Relaxed crystal structures

CaCdBi2 (I4/mmm), relaxed in r2SCAN+rVV10:
{"group": "I4/mmm", "cell": {"a": 4.548, "c": 22.275}, "sites": [["Ca", "4e", 0, 0, 0.1141], ["Cd", "4d", 0, 0.5, 0.25], ["Bi", "4c", 0, 0.5, 0], ["Bi", "4e", 0, 0, 0.3414]]}

K2Cd3Bi4 (Cmce), relaxed in r2SCAN+rVV10:
{"group": "Cmce", "cell": {"a": 6.75, "b": 17.773, "c": 9.188}, "sites": [["K", "8f", 0, 0.1098, 0.5893], ["Cd", "4a", 0, 0, 0], ["Cd", "8e", 0.25, 0.2238, 0.25], ["Bi", "8e", 0.25, 0.0567, 0.25], ["Bi", "8f", 0, 0.3142, 0.4589]]}

K2CdIn2Bi4 (Cmce), relaxed in r2SCAN+rVV10:
{"group": "Cmce", "cell": {"a": 7.026, "b": 17.317, "c": 9.333}, "sites": [["K", "8f", 0, 0.1094, 0.5816], ["Cd", "4a", 0, 0, 0], ["In", "8e", 0.25, 0.2268, 0.25], ["Bi", "8e", 0.25, 0.0565, 0.25], ["Bi", "8f", 0, 0.316, 0.4501]]}

LiBa2Cd2Bi4 (Cmce), relaxed in r2SCAN+rVV10:
{"group": "Cmce", "cell": {"a": 6.819, "b": 17.563, "c": 9.233}, "sites": [["Ba", "8f", 0, 0.1169, 0.576], ["Li", "4a", 0, 0, 0], ["Cd", "8e", 0.25, 0.2129, 0.25], ["Bi", "8e", 0.25, 0.0454, 0.25], ["Bi", "8f", 0, 0.3114, 0.4415]]}

NaBa2Cd2Bi4 (Cmce), relaxed in r2SCAN+rVV10:
{"group": "Cmce", "cell": {"a": 6.881, "b": 17.69, "c": 9.504}, "sites": [["Ba", "8f", 0, 0.1165, 0.5756], ["Na", "4a", 0, 0, 0], ["Cd", "8e", 0.25, 0.2133, 0.25], ["Bi", "8e", 0.25, 0.0489, 0.25], ["Bi", "8f", 0, 0.3076, 0.4362]]}

KBaCd3Bi4 (Cmc21), relaxed in r2SCAN+rVV10:
{"group": "Cmc2_1", "cell": {"a": 6.853, "b": 17.645, "c": 9.249}, "sites": [["Ba", "4a", 0, 0.8637, 0.58], ["K", "4a", 0, 0.6342, 0.4216], ["Cd", "4a", 0, 0.7669, -0.0231], ["Cd", "8b", 0.2666, 0.9687, 0.2533], ["Bi", "8b", 0.2416, 0.8013, 0.2453], ["Bi", "4a", 0, 0.057, 0.4474], ["Bi", "4a", 0, 0.4331, 0.554]]}

NaRa2Cd2Bi4 (Cmce), relaxed in r2SCAN+rVV10:
{"group": "Cmce", "cell": {"a": 6.933, "b": 18.049, "c": 9.67}, "sites": [["Ra", "8f", 0, 0.1153, 0.5773], ["Na", "4a", 0, 0, 0], ["Cd", "8e", 0.25, 0.2127, 0.25], ["Bi", "8e", 0.25, 0.0513, 0.25], ["Bi", "8f", 0, 0.3047, 0.4343]]}

Cs2CdZn3Bi4 (Ibam), relaxed in r2SCAN+rVV10:
{"group": "Ibam", "cell": {"a": 6.13, "b": 12.137, "c": 17.416}, "sites": [["Cs", "8j", 0.2343, 0.1207, 0], ["Cd", "4a", 0, 0, 0.25], ["Zn", "4b", 0.5, 0, 0.25], ["Zn", "8g", 0, 0.2462, 0.25], ["Bi", "16k", 0.2691, 0.1308, 0.3558]]}

KCd2Bi2 (I4/mmm), relaxed in r2SCAN+rVV10:
{"group": "I4/mmm", "cell": {"a": 4.622, "c": 14.815}, "sites": [["K", "2a", 0, 0, 0], ["Cd", "4d", 0, 0.5, 0.25], ["Bi", "4e", 0, 0, 0.3785]]}

RbCd2Bi2 (I4/mmm), relaxed in r2SCAN:
{"group": "I4/mmm", "cell": {"a": 4.717, "c": 15.216}, "sites": [["Rb", "2a", 0, 0, 0], ["Cd", "4d", 0, 0.5, 0.25], ["Bi", "4e", 0, 0, 0.3725]]}

K2MgCd3Bi4 (P-4m2), relaxed in r2SCAN:
{"group": "P-4m2", "cell": {"a": 4.674, "c": 14.863}, "sites": [["K", "2g", 0, 0.5, 0.753], ["Mg", "1a", 0, 0, 0], ["Cd", "1b", 0.5, 0.5, 0], ["Cd", "1c", 0.5, 0.5, 0.5], ["Cd", "1d", 0, 0, 0.5], ["Bi", "2g", 0, 0.5, 0.1249], ["Bi", "2g", 0, 0.5, 0.3721]]}

K2MgCd3Bi4 (P-4m2), relaxed in r2SCAN+rVV10:
{"group": "P-4m2", "cell": {"a": 4.638, "c": 14.675}, "sites": [["K", "2g", 0, 0.5, 0.7523], ["Mg", "1a", 0, 0, 0], ["Cd", "1b", 0.5, 0.5, 0], ["Cd", "1c", 0.5, 0.5, 0.5], ["Cd", "1d", 0, 0, 0.5], ["Bi", "2g", 0, 0.5, 0.1268], ["Bi", "2g", 0, 0.5, 0.3702]]}
